Relaxed structures from a DFT study of an O vacancy near the interface of amorphous Al2O3 on amorphous In3GaZn2O8

They can include metastable forms and reference structures, such as a clean host or a free molecule. Learned potentials proposed many of the starting structures, and made any amorphous part.

A periodic cell (Al52Ga10In30O157Zn20, charge +1, net moment 1 μB), relaxed in HSE06:
269
Lattice="11 0 0 0 11 0 0 0 26.1985" pbc="T T T"
Ga 5.078 5.16 0.057
O 0.342 10.062 0.187
O 7.477 9.368 0.31
In 8.096 3.619 0.459
O 5.51 6.989 0.647
In 2.373 3.669 0.679
Zn 6.936 0.189 0.79
Zn 3.624 0.331 0.799
O 5.928 3.22 0.99
In 3.401 7.485 1.145
In 9.364 9.104 1.102
O 9.012 5.281 1.194
O 1.248 7.728 1.166
O 3.651 5.226 1.279
In 10.981 6.039 1.45
Zn 10.954 2.35 1.641
O 9.091 2.327 1.693
O 3.256 9.665 1.769
O 3.265 2.049 1.917
Zn 1.305 9.737 1.961
O 0.915 3.95 2.282
O 5.826 0.172 2.388
O 9.493 7.555 2.474
O 0.836 0.788 2.582
O 8.863 10.54 2.568
In 5.387 2.189 2.683
Zn 8.444 5.886 2.948
O 3.936 7.242 3.144
Zn 4.151 5.24 3.31
Ga 2.324 1.536 3.486
Zn 8.878 2.763 3.548
Ga 10.305 0.072 3.579
O 0.586 6.51 3.641
In 4.257 9.466 3.608
O 0.283 9.466 3.684
O 7.163 1.981 3.923
O 4.959 3.685 3.996
O 9.423 4.535 4.102
Ga 10.279 7.787 4.181
O 6.133 9.015 4.24
In 7.258 10.77 4.166
O 3.492 0.349 4.311
In 0.66 4.438 4.325
Zn 2.343 7.084 4.341
O 10.037 1.533 4.603
In 6.514 7.018 4.745
O 2.712 5.24 4.785
O 1.784 2.6 4.886
O 8.637 7.216 5.082
O 2.983 8.685 5.24
Zn 1.261 9.534 5.418
In 6.327 2.966 5.575
O 8.875 10.222 5.566
O 6.914 5.058 5.738
Zn 4.352 0.588 6.045
O 6.367 0.555 6.002
O 10.918 8.15 5.956
In 9.026 4.965 6.155
In 3.044 4 6.324
O 0.212 4.886 6.319
O 5.22 7.008 6.371
In 9.172 1.093 6.491
Zn 1.187 1.62 6.53
O 4.51 2.511 6.522
O 8.118 2.978 6.751
In 8.965 8.469 6.905
O 1.191 10.697 6.901
Zn 0.419 6.607 7.115
In 3.914 8.317 7.172
Zn 5.874 5.489 7.362
O 10.613 2.127 7.455
O 4.335 10.352 7.604
O 9.409 6.424 7.685
O 2.148 2.82 7.782
O 1.841 7.794 7.893
O 7.229 8.782 7.995
In 6.465 10.783 7.999
O 4.165 4.75 8.107
Ga 0.965 9.493 8.241
O 8.393 0.579 8.4
In 4.039 2.545 8.682
O 10.213 9.142 8.786
O 5.966 1.733 8.899
In 7.787 2.791 8.856
O 6.835 4.822 8.947
In 0.369 3.011 9.128
Zn 8.645 5.605 9.283
O 4.409 8.093 9.264
O 9.44 3.845 9.722
Zn 2.285 7.547 9.852
In 6.575 8.19 9.902
O 1.854 9.662 9.854
In 3.991 10.139 9.887
O 3.296 1.089 9.986
In 4.819 5.216 10.084
In 9.254 0.106 10.217
O 6.109 10.229 10.182
O 10.89 1.296 10.309
Ga 10.155 8.068 10.349
O 1.804 3.779 10.392
O 8.504 7.219 10.416
O 0.531 6.932 10.641
Zn 1.54 0.446 10.667
O 4.618 3.263 10.702
Zn 5.957 1.648 10.923
O 7.964 1.698 10.886
O 3.211 6.335 11.059
O 6.008 6.53 11.139
O 9.839 9.529 11.521
Ga 2.979 2.806 11.551
In 1.414 5.337 11.849
In 9.201 2.99 11.89
O 3.727 9.553 12.029
Zn 7.851 6.42 12.158
O 2.1 1.348 12.303
In 4.483 7.503 12.293
O 10.835 4.013 12.426
O 7.944 4.558 12.623
O 5.343 1.237 12.693
O 6.232 8.571 12.701
O 2.907 4.135 12.827
Zn 5.513 10.352 12.817
O 10.021 1.416 13.291
Ga 9.915 8.974 13.304
O 8.687 7.593 13.508
Ga 0.84 1.453 13.59
O 0.615 8.394 13.748
In 2.456 9.452 13.663
O 0.884 5.683 14.003
O 3.405 7.534 14.006
Ga 5.903 2.047 14.213
Al 10.956 4.23 14.15
O 5.682 3.889 14.262
Al 7.52 4.214 14.298
Zn 3.848 4.474 14.367
O 7.711 2.416 14.457
In 7.118 8.515 14.589
O 1.346 10.969 14.562
O 0.944 2.896 14.723
O 6.35 10.457 14.687
O 9.416 9.942 14.819
O 9.454 4.49 15.049
Al 0.739 7.094 14.953
In 9.144 1.081 15.2
O 7.285 5.688 15.377
O 3.042 9.373 15.736
Al 3.627 7.623 15.85
O 5.257 1.57 15.935
O 4.043 5.762 15.905
O 10.197 7.258 15.865
O 5.613 7.674 15.938
Al 8.976 5.963 15.963
O 1.911 6.864 16.22
Al 6.153 0.063 16.302
O 3.012 3.516 16.279
Al 9.752 8.967 16.298
Al 1.806 10.529 16.263
Al 5.761 5.849 16.389
Al 1.224 2.636 16.475
O 8.067 8.479 16.613
O 10.392 2.057 16.662
Al 2.38 5.179 16.695
O 7.837 0.399 16.788
O 2.05 1.143 16.885
O 0.271 9.73 16.934
Al 4.542 2.864 16.953
O 0.653 4.294 17.05
O 5.731 4.179 17.224
Al 9.789 3.57 17.381
O 5.489 9.846 17.397
O 8.907 5.159 17.546
Al 6.527 8.273 17.476
O 8.051 2.885 17.808
O 3.836 7.747 17.855
O 6.623 6.41 17.951
Al 7.272 4.455 18.081
O 2.574 10.267 18.228
Al 7.927 1.233 18.337
Al 4.064 9.401 18.321
O 2.539 5.293 18.449
O 4.204 2.03 18.452
Al 2.543 1.142 18.704
Al 0.809 9.623 18.666
O 1.425 2.561 18.84
Al 2.67 6.963 18.92
Al 1.094 4.36 19.072
O 1.296 8.004 19.144
O 6.473 0.621 19.157
O 10.2 3.487 19.181
O 6.803 8.55 19.234
O 10.13 9.096 19.28
O 9.324 0.897 19.378
O 0.037 5.753 19.454
O 0.762 0.186 19.589
Al 10.888 1.85 19.564
Al 7.197 6.822 19.668
O 7.474 4.739 19.839
Al 9.425 5.04 19.925
Al 10.646 7.441 19.902
Al 5.072 1.558 19.956
O 8.905 6.803 20.023
O 4.508 9.37 20.128
Al 6.369 10.014 20.251
Al 9.477 10.365 20.271
O 3.328 0.907 20.403
O 3.379 6.806 20.524
O 5.892 6.401 20.827
O 1.827 4.305 20.912
O 5.887 2.833 20.979
O 7.952 10.215 21.057
Al 6.132 4.635 21.225
Al 4.79 7.785 21.241
O 0.444 1.883 21.306
O 5.542 0.367 21.359
Al 3.79 10.517 21.448
Al 0.955 0.162 21.466
O 9.823 4.626 21.612
Al 2.908 5.52 21.62
O 0.13 7.427 21.62
O 2.098 9.794 21.581
O 10.402 10.4 21.755
O 6.135 8.766 21.966
Al 1.357 3.098 22.104
O 4.354 4.641 22.212
Al 6.477 1.644 22.323
Al 1.674 8.127 22.403
Al 0.067 5.752 22.506
O 3.631 8.111 22.628
Al 7.517 9.573 22.634
O 8.127 2.288 22.728
O 7.189 4.887 22.696
O 1.839 6.274 22.809
Al 8.799 4.089 22.947
O 2.749 2.436 23.061
O 0.585 4.032 23.341
O 3.954 10.857 23.275
Al 10.419 9.999 23.447
O 6.933 0.032 23.541
O 1.023 0.393 23.454
Al 4.132 3.447 23.494
O 8.936 8.918 23.479
O 5.509 2.359 23.668
O 9.753 5.892 23.742
Al 2.659 0.841 23.873
O 0.694 8.776 23.873
Al 6.57 5.747 24.084
Al 8.595 1.588 24.311
Al 4.067 7.785 24.269
Al 5.364 10.673 24.334
O 4.909 6.232 24.405
Al 9.192 7.391 24.398
O 9.834 0.349 24.571
O 9.295 3.372 24.621
O 7.473 7.1 24.771
O 5.309 8.975 24.852
Al 0.01 3.832 24.963
Al 0.549 0.595 25.349
O 4.049 3.596 25.309
O 6.603 4.482 25.305
O 2.74 7.977 25.376
Al 5.721 2.47 25.506
O 2.369 0.649 25.56
Al 0.94 8.385 25.641
O 7.456 1.745 25.656
O 5.153 0.702 25.775
O 10.167 7.771 25.812
O 0.472 2.33 25.875
Al 6.475 8.094 25.881
O 0.853 4.951 26.009

A periodic cell (Al52Ga10In30O157Zn20), relaxed in HSE06:
269
Lattice="11 0 0 0 11 0 0 0 26.1985" pbc="T T T"
Ga 5.085 5.15 0.045
O 0.332 10.035 0.173
O 7.513 9.374 0.274
In 8.074 3.638 0.473
O 5.524 7 0.611
In 2.366 3.702 0.72
Zn 3.625 0.333 0.797
Zn 7.225 0.216 0.967
O 5.92 3.234 0.958
In 9.412 9.089 1.05
In 3.385 7.484 1.143
O 8.929 5.337 1.193
O 1.214 7.694 1.164
O 3.668 5.247 1.267
In 10.926 5.99 1.557
O 9.079 2.392 1.74
Zn 10.947 2.368 1.657
O 3.234 9.673 1.763
O 3.248 2.054 1.902
Zn 1.29 9.695 1.97
O 0.899 3.97 2.302
O 5.86 0.178 2.35
O 8.829 10.596 2.427
O 0.828 0.776 2.542
Zn 7.859 6.284 2.48
O 9.442 7.573 2.455
In 5.412 2.166 2.645
O 3.917 7.281 3.125
Zn 4.232 5.239 3.297
Ga 10.272 0.07 3.489
Ga 2.312 1.533 3.475
Zn 8.899 2.816 3.621
In 4.211 9.455 3.625
O 0.551 6.494 3.685
O 0.195 9.446 3.659
O 7.194 1.966 3.939
O 5.011 3.644 3.925
Ga 10.191 7.71 4.196
In 7.195 10.8 4.226
O 3.477 0.351 4.306
O 6.073 9.078 4.313
In 0.738 4.422 4.412
O 9.643 4.406 4.367
Zn 2.356 7.033 4.355
O 10.031 1.464 4.579
In 6.465 6.977 4.556
O 2.824 5.197 4.689
O 1.76 2.562 4.88
O 8.59 7.21 5.166
O 2.915 8.682 5.237
Zn 1.185 9.519 5.393
In 6.248 2.955 5.564
O 8.782 10.236 5.603
O 6.782 5.031 5.732
O 6.278 0.617 6.03
O 10.886 8.127 5.963
Zn 4.272 0.661 6.063
In 8.823 5.04 6.112
O 5.229 7.061 6.303
In 9.171 1.127 6.468
Zn 1.173 1.617 6.515
O 4.413 2.598 6.524
In 2.874 4.138 6.479
O 0.871 4.901 6.519
O 8.053 2.975 6.745
In 8.94 8.468 6.89
O 1.1 10.699 6.877
Zn 0.475 6.626 7.121
In 3.928 8.348 7.139
Zn 5.793 5.534 7.331
O 10.586 2.249 7.375
O 9.482 6.304 7.647
O 4.306 10.384 7.623
O 2.149 2.67 7.869
O 1.875 7.856 7.909
O 7.246 8.8 8.033
In 6.462 10.797 7.984
O 4.117 4.802 8.155
Ga 0.965 9.514 8.242
O 8.4 0.594 8.387
In 4.055 2.547 8.68
In 7.779 2.804 8.833
O 10.214 9.122 8.785
O 5.971 1.738 8.9
O 6.817 4.859 8.921
In 0.376 3.026 9.091
Zn 8.647 5.594 9.264
O 4.428 8.104 9.262
O 9.426 3.836 9.738
Zn 2.309 7.553 9.841
In 6.576 8.204 9.916
O 1.851 9.703 9.856
In 3.989 10.149 9.881
O 3.351 1.115 10.07
In 4.844 5.231 10.092
In 9.249 0.107 10.201
O 6.108 10.247 10.197
O 10.887 1.301 10.269
Ga 10.168 8.066 10.348
O 1.795 3.778 10.403
O 8.521 7.204 10.403
Zn 1.545 0.481 10.658
O 4.642 3.284 10.706
O 0.554 6.948 10.655
Zn 5.955 1.645 10.919
O 7.963 1.688 10.894
O 3.223 6.346 11.068
O 6.025 6.543 11.164
Ga 2.995 2.791 11.532
O 9.834 9.53 11.518
In 1.427 5.33 11.842
In 9.212 2.996 11.86
O 3.727 9.558 12.036
Zn 7.866 6.411 12.147
O 2.087 1.353 12.312
In 4.486 7.517 12.296
O 10.828 4.03 12.434
O 7.952 4.554 12.63
O 5.34 1.251 12.702
O 6.233 8.592 12.704
O 2.911 4.118 12.823
Zn 5.513 10.369 12.804
O 10.018 1.424 13.294
Ga 9.914 8.974 13.297
O 8.687 7.591 13.506
Ga 0.835 1.458 13.596
In 2.452 9.46 13.659
O 0.613 8.396 13.752
O 0.9 5.679 14.017
O 3.403 7.539 14.009
Ga 5.902 2.053 14.221
Al 10.959 4.234 14.155
O 5.683 3.897 14.273
Al 7.523 4.214 14.301
Zn 3.848 4.48 14.355
O 7.707 2.421 14.483
In 7.121 8.527 14.583
O 1.337 10.969 14.568
O 0.941 2.897 14.733
O 6.354 10.468 14.689
O 9.412 9.941 14.816
Al 0.744 7.096 14.954
O 9.461 4.49 15.067
In 9.145 1.083 15.199
O 7.288 5.688 15.38
O 3.043 9.378 15.735
Al 3.627 7.628 15.847
O 5.255 1.573 15.943
O 4.04 5.764 15.9
O 10.2 7.261 15.866
O 5.614 7.675 15.933
Al 8.975 5.97 15.967
O 1.912 6.873 16.227
Al 6.156 0.069 16.305
O 3.008 3.519 16.286
Al 9.753 8.97 16.293
Al 1.805 10.531 16.263
Al 5.758 5.85 16.384
Al 1.225 2.639 16.484
O 8.069 8.476 16.61
O 10.392 2.058 16.668
Al 2.377 5.183 16.691
O 7.842 0.398 16.791
O 2.05 1.144 16.886
O 0.268 9.734 16.934
Al 4.537 2.868 16.957
O 0.65 4.303 17.047
O 5.725 4.184 17.227
Al 9.787 3.579 17.369
O 5.488 9.846 17.392
Al 6.526 8.274 17.471
O 8.903 5.168 17.55
O 8.048 2.891 17.802
O 6.619 6.414 17.947
O 3.838 7.749 17.854
Al 7.269 4.46 18.079
O 2.574 10.266 18.225
Al 7.927 1.239 18.335
Al 4.064 9.403 18.318
O 2.535 5.296 18.447
O 4.2 2.033 18.456
Al 2.537 1.142 18.708
Al 0.808 9.629 18.667
O 1.424 2.57 18.829
Al 2.667 6.967 18.915
O 6.471 0.624 19.148
Al 1.088 4.366 19.07
O 1.292 8.006 19.135
O 10.198 3.492 19.171
O 6.804 8.553 19.228
O 10.129 9.103 19.28
O 9.324 0.903 19.375
O 0.032 5.759 19.445
O 0.768 0.199 19.578
Al 10.887 1.858 19.559
Al 7.192 6.825 19.666
O 7.471 4.745 19.834
Al 9.421 5.042 19.92
Al 10.641 7.445 19.898
Al 5.072 1.56 19.957
O 8.901 6.807 20.021
O 4.505 9.373 20.122
Al 6.365 10.014 20.253
Al 9.472 10.373 20.27
O 3.322 0.91 20.403
O 3.371 6.809 20.521
O 5.882 6.403 20.819
O 1.813 4.31 20.915
O 5.894 2.832 20.972
O 7.948 10.228 21.053
Al 6.125 4.635 21.224
Al 4.784 7.788 21.238
O 0.447 1.893 21.297
O 5.539 0.371 21.35
Al 3.786 10.52 21.45
Al 0.96 0.171 21.467
O 9.827 4.616 21.599
Al 2.903 5.52 21.617
O 0.129 7.425 21.612
O 2.094 9.793 21.562
O 10.405 10.408 21.744
O 6.137 8.772 21.944
Al 1.351 3.102 22.115
O 4.348 4.635 22.194
Al 6.482 1.645 22.329
Al 1.672 8.131 22.397
Al 0.063 5.748 22.497
O 3.626 8.119 22.622
Al 7.508 9.586 22.632
O 8.13 2.296 22.736
O 7.185 4.897 22.682
O 1.834 6.274 22.805
Al 8.802 4.117 22.957
O 2.748 2.445 23.067
O 3.949 10.865 23.264
O 1.025 0.399 23.432
O 0.576 4.035 23.353
Al 10.426 10.005 23.438
O 6.916 0.04 23.53
Al 4.135 3.459 23.5
O 8.938 8.929 23.45
O 5.522 2.382 23.662
O 9.716 5.891 23.7
Al 2.657 0.846 23.881
O 0.701 8.78 23.859
Al 6.562 5.764 24.069
Al 8.602 1.606 24.323
Al 4.062 7.787 24.266
Al 5.353 10.691 24.348
O 4.898 6.235 24.368
Al 9.176 7.396 24.362
O 9.834 0.35 24.563
O 9.29 3.382 24.627
O 7.457 7.133 24.726
O 5.294 8.988 24.838
Al 0.008 3.817 24.981
O 4.045 3.617 25.303
O 6.622 4.515 25.294
Al 0.542 0.583 25.361
O 2.729 7.959 25.371
Al 5.714 2.437 25.51
O 2.344 0.627 25.558
Al 0.929 8.347 25.632
O 5.09 0.738 25.738
O 7.471 1.727 25.682
O 10.163 7.755 25.759
O 0.441 2.31 25.882
Al 6.476 8.128 25.858
O 0.81 4.944 26.042

A periodic cell (Al52Ga10In30O157Zn20), relaxed in HSE06:
269
Lattice="11 0 0 0 11 0 0 0 26.1985" pbc="T T T"
Ga 5.098 5.087 0.154
O 0.339 10.068 0.18
O 7.449 9.361 0.317
In 8.097 3.623 0.449
O 5.464 6.96 0.609
In 2.339 3.661 0.73
Zn 6.951 0.201 0.793
Zn 3.624 0.325 0.813
O 5.893 3.26 0.996
O 8.982 5.307 1.133
In 3.348 7.459 1.129
In 9.339 9.088 1.13
O 1.205 7.711 1.16
O 3.634 5.2 1.323
In 10.937 6.015 1.517
O 9.059 2.325 1.684
Zn 10.926 2.27 1.691
O 3.23 9.658 1.762
O 3.246 2.036 1.929
Zn 1.274 9.757 1.977
O 0.878 3.898 2.307
O 5.807 0.216 2.35
O 9.466 7.53 2.478
O 0.815 0.737 2.636
O 8.842 10.55 2.561
In 5.358 2.217 2.706
Zn 8.161 5.94 2.776
O 3.877 7.252 3.12
Zn 4.19 5.269 3.352
Ga 2.308 1.501 3.5
Zn 8.862 2.814 3.538
In 4.239 9.429 3.6
Ga 10.222 -0.001 3.714
O 0.566 6.484 3.653
O 0.251 9.418 3.691
O 7.15 1.998 3.914
O 4.88 3.652 4.073
O 9.423 4.575 4.061
In 7.224 10.781 4.133
Ga 10.24 7.731 4.2
O 6.115 9.044 4.248
O 3.505 0.329 4.311
In 0.625 4.401 4.349
Zn 2.311 7.072 4.338
In 6.527 6.937 4.546
O 10.049 1.589 4.582
O 2.687 5.237 4.787
O 1.806 2.577 4.905
O 8.644 7.245 5.169
O 2.988 8.656 5.244
Zn 1.267 9.504 5.397
O 8.975 10.271 5.451
In 6.363 2.948 5.606
O 6.921 4.996 5.782
Zn 4.387 0.547 6.032
O 6.418 0.551 6.011
O 10.945 8.137 5.98
In 9.007 5.052 6.099
In 3.124 3.945 6.247
O 0.166 4.861 6.338
O 5.297 7.018 6.294
In 9.187 1.124 6.465
Zn 1.246 1.587 6.55
O 4.545 2.453 6.552
O 8.169 2.968 6.775
In 8.981 8.469 6.9
O 1.293 10.663 6.888
Zn 0.435 6.581 7.123
In 3.974 8.281 7.135
Zn 5.901 5.52 7.343
O 10.677 1.97 7.53
O 4.375 10.323 7.6
O 9.444 6.447 7.721
O 2.172 2.856 7.764
O 1.876 7.765 7.9
O 7.283 8.815 8.031
In 6.482 10.793 8.011
O 4.206 4.748 8.089
Ga 1.008 9.466 8.219
O 8.411 0.567 8.376
In 4.053 2.561 8.683
O 10.25 9.176 8.802
O 5.986 1.738 8.91
In 7.809 2.799 8.853
O 6.856 4.833 8.966
In 0.401 3.022 9.107
O 4.45 8.069 9.249
Zn 8.669 5.606 9.277
O 9.475 3.846 9.717
Zn 2.317 7.524 9.836
O 1.875 9.664 9.847
In 6.603 8.196 9.915
In 3.998 10.129 9.858
O 3.308 1.089 9.972
In 4.866 5.219 10.063
In 9.318 0.099 10.159
O 6.101 10.231 10.208
Ga 10.181 8.07 10.343
O 10.904 1.342 10.381
O 1.825 3.779 10.394
O 8.53 7.221 10.431
Zn 1.557 0.455 10.658
O 4.638 3.27 10.709
O 0.559 6.94 10.653
Zn 5.989 1.645 10.919
O 7.997 1.682 10.868
O 3.238 6.325 11.056
O 6.034 6.53 11.158
Ga 3.002 2.809 11.549
O 9.864 9.532 11.519
In 1.434 5.337 11.845
In 9.255 2.968 11.852
O 3.734 9.549 12.025
Zn 7.878 6.398 12.155
O 2.13 1.347 12.308
In 4.497 7.504 12.287
O 10.857 4.019 12.428
O 7.979 4.535 12.618
O 5.361 1.243 12.69
O 6.241 8.579 12.704
O 2.912 4.13 12.837
Zn 5.526 10.358 12.784
O 10.041 1.428 13.31
Ga 9.923 8.973 13.295
O 8.697 7.589 13.512
Ga 0.862 1.458 13.589
In 2.467 9.452 13.658
O 0.623 8.397 13.759
O 0.896 5.683 14.013
O 3.418 7.534 14.005
Ga 5.912 2.044 14.215
Al 10.969 4.228 14.15
O 5.695 3.889 14.256
Al 7.538 4.205 14.29
Zn 3.865 4.484 14.36
O 7.715 2.412 14.483
In 7.127 8.526 14.583
O 1.359 10.969 14.563
O 0.955 2.896 14.732
O 6.355 10.466 14.684
O 9.42 9.94 14.815
Al 0.745 7.095 14.958
O 9.466 4.487 15.053
In 9.156 1.081 15.203
O 7.294 5.683 15.37
O 3.046 9.372 15.738
Al 3.634 7.624 15.847
O 5.257 1.572 15.937
O 4.049 5.761 15.904
O 10.203 7.258 15.871
O 5.62 7.674 15.933
Al 8.981 5.962 15.959
O 1.919 6.867 16.224
Al 6.159 0.066 16.3
O 3.014 3.518 16.289
Al 9.756 8.968 16.294
Al 1.81 10.529 16.264
Al 5.769 5.849 16.382
Al 1.228 2.639 16.484
O 8.07 8.483 16.611
O 10.396 2.059 16.672
Al 2.383 5.18 16.696
O 7.842 0.398 16.792
O 2.05 1.143 16.889
O 0.27 9.735 16.936
Al 4.543 2.865 16.956
O 0.653 4.3 17.052
O 5.734 4.18 17.223
Al 9.79 3.575 17.381
O 5.487 9.847 17.391
O 8.905 5.162 17.543
Al 6.528 8.275 17.471
O 8.051 2.887 17.812
O 6.625 6.413 17.946
O 3.838 7.748 17.855
Al 7.273 4.458 18.083
O 2.572 10.268 18.229
Al 7.924 1.235 18.339
Al 4.063 9.404 18.317
O 4.202 2.033 18.454
O 2.535 5.298 18.451
Al 2.538 1.144 18.71
Al 0.807 9.633 18.672
O 1.423 2.568 18.838
Al 2.666 6.969 18.917
Al 1.087 4.368 19.076
O 1.29 8.008 19.138
O 6.468 0.622 19.152
O 10.198 3.494 19.182
O 6.798 8.553 19.23
O 10.128 9.106 19.287
O 9.32 0.903 19.382
O 0.029 5.761 19.447
O 0.761 0.198 19.592
Al 10.886 1.858 19.566
Al 7.189 6.825 19.668
O 7.471 4.747 19.838
Al 9.421 5.046 19.93
Al 10.64 7.448 19.902
Al 5.069 1.561 19.958
O 8.899 6.81 20.022
O 4.498 9.376 20.123
Al 6.358 10.014 20.253
Al 9.469 10.373 20.277
O 3.324 0.912 20.403
O 3.368 6.811 20.524
O 5.879 6.406 20.819
O 1.804 4.316 20.917
O 5.889 2.836 20.971
O 7.942 10.22 21.055
Al 6.117 4.64 21.229
Al 4.776 7.788 21.244
O 0.435 1.898 21.307
O 5.535 0.371 21.355
Al 0.944 0.177 21.486
Al 3.776 10.52 21.451
O 9.82 4.631 21.614
Al 2.894 5.526 21.62
O 0.123 7.433 21.618
O 2.081 9.805 21.572
O 10.39 10.412 21.761
O 6.123 8.774 21.95
Al 1.339 3.113 22.12
O 4.339 4.635 22.188
Al 6.465 1.652 22.329
Al 1.662 8.142 22.407
Al 0.056 5.763 22.517
O 3.611 8.139 22.62
Al 7.496 9.582 22.634
O 8.114 2.3 22.732
O 7.175 4.898 22.696
O 1.83 6.284 22.81
Al 8.791 4.118 22.96
O 2.738 2.463 23.069
O 3.941 10.875 23.269
O 1.025 0.415 23.447
O 0.571 4.046 23.362
O 6.908 0.036 23.537
Al 4.121 3.477 23.508
O 8.91 8.918 23.467
Al 10.391 9.995 23.452
O 5.493 2.376 23.66
O 9.72 5.905 23.729
Al 2.657 0.867 23.881
O 0.677 8.789 23.868
Al 6.531 5.75 24.088
Al 8.593 1.606 24.313
O 4.882 6.24 24.331
Al 4.044 7.78 24.262
Al 5.343 10.677 24.34
Al 9.154 7.396 24.403
O 9.823 0.355 24.56
O 9.292 3.378 24.62
O 7.442 7.103 24.77
O 5.281 8.98 24.852
Al 0.007 3.822 24.992
O 4.04 3.6 25.321
O 6.586 4.475 25.295
Al 0.547 0.592 25.353
O 2.707 7.971 25.363
Al 5.702 2.479 25.5
O 2.366 0.661 25.563
O 7.438 1.757 25.65
Al 0.907 8.387 25.648
O 5.135 0.718 25.764
O 10.129 7.807 25.795
O 0.445 2.314 25.896
Al 6.441 8.09 25.882
O 0.832 4.944 26.045
